Relaxed surfaces of Rb2Mg3H8 (R-3m)

Miller indices refer to the conventional cell with roughly a = 6.2 Å, c = 18.7 Å. A slab's termination, or an adsorbate's site, needn't be the most stable one. Unless it was free, the lattice is the bulk crystal's, which may come from another functional.

A (0001) slab (16 H, 6 Mg and 4 Rb atoms), relaxed in r2SCAN:
26
Lattice="6.2217 0 0 -3.1108 5.3881 0 0 0 27.25" pbc="T T F"
Rb 0 0 8.21
H 0 3.592 9.443
H 1.783 1.03 9.668
H 4.438 1.03 9.668
H 3.111 3.329 9.668
Mg 3.111 0.011 10.601
Mg 1.565 2.688 10.601
Mg 4.657 2.688 10.601
H 0 2.073 11.568
H -1.315 4.351 11.568
H 1.315 4.351 11.568
H 3.111 1.796 11.733
Rb 0 0 13.222
Rb 0 3.592 14.028
H 3.111 1.796 15.517
H 0 1.519 15.682
H -1.796 4.629 15.682
H 1.796 4.629 15.682
Mg 1.565 0.904 16.649
Mg 4.657 0.904 16.649
Mg 3.111 3.581 16.649
H 3.111 0.263 17.582
H 1.783 2.562 17.582
H 4.438 2.562 17.582
H 0 0 17.807
Rb 0 3.592 19.04

A (10-14) slab (24 H, 9 Mg and 6 Rb atoms), relaxed in r2SCAN with the first 18 atoms held:
39
Lattice="6.2217 0 0 0 9.4085 0 0 0 26.3375" pbc="T T F"
H 1.791 1.422 11.429
H 4.43 1.422 11.429
Mg 3.111 0 11.509
H 1.791 7.986 11.59
H 4.43 7.986 11.59
H 3.111 3.167 12.905
H 0 3.463 12.977
Rb 3.111 5.817 12.975
Mg 1.555 2.057 13.249
Mg 4.666 2.057 13.249
H 3.111 0.651 13.521
Rb 0 7.705 13.523
H 0 0.947 13.593
H 1.319 5.537 14.908
H 4.902 5.537 14.908
Mg 0 4.114 14.989
H 1.319 2.692 15.069
H 4.902 2.692 15.069
H 4.625 6.135 8.221
H 1.564 6.027 8.254
H 6.035 3.465 8.377
Mg 6.174 5.246 8.464
H 0.003 8.035 9.28
Rb 0.017 1.118 9.508
H 3.102 8.634 9.511
Rb 3.154 3.586 9.751
Mg 1.598 7.177 9.845
Mg 4.602 7.203 9.843
H 6.18 5.829 10.352
H 3.101 6.133 10.36
H 4.696 7.985 15.898
Mg 5.696 6.379 16.552
Rb 6.195 0.838 16.676
Rb 3.035 3.952 16.748
H 1.179 7.469 16.872
H 6.147 4.565 16.973
Mg 3.119 7.941 17.055
H 3.056 0.246 17.639
H 4.076 6.474 17.77
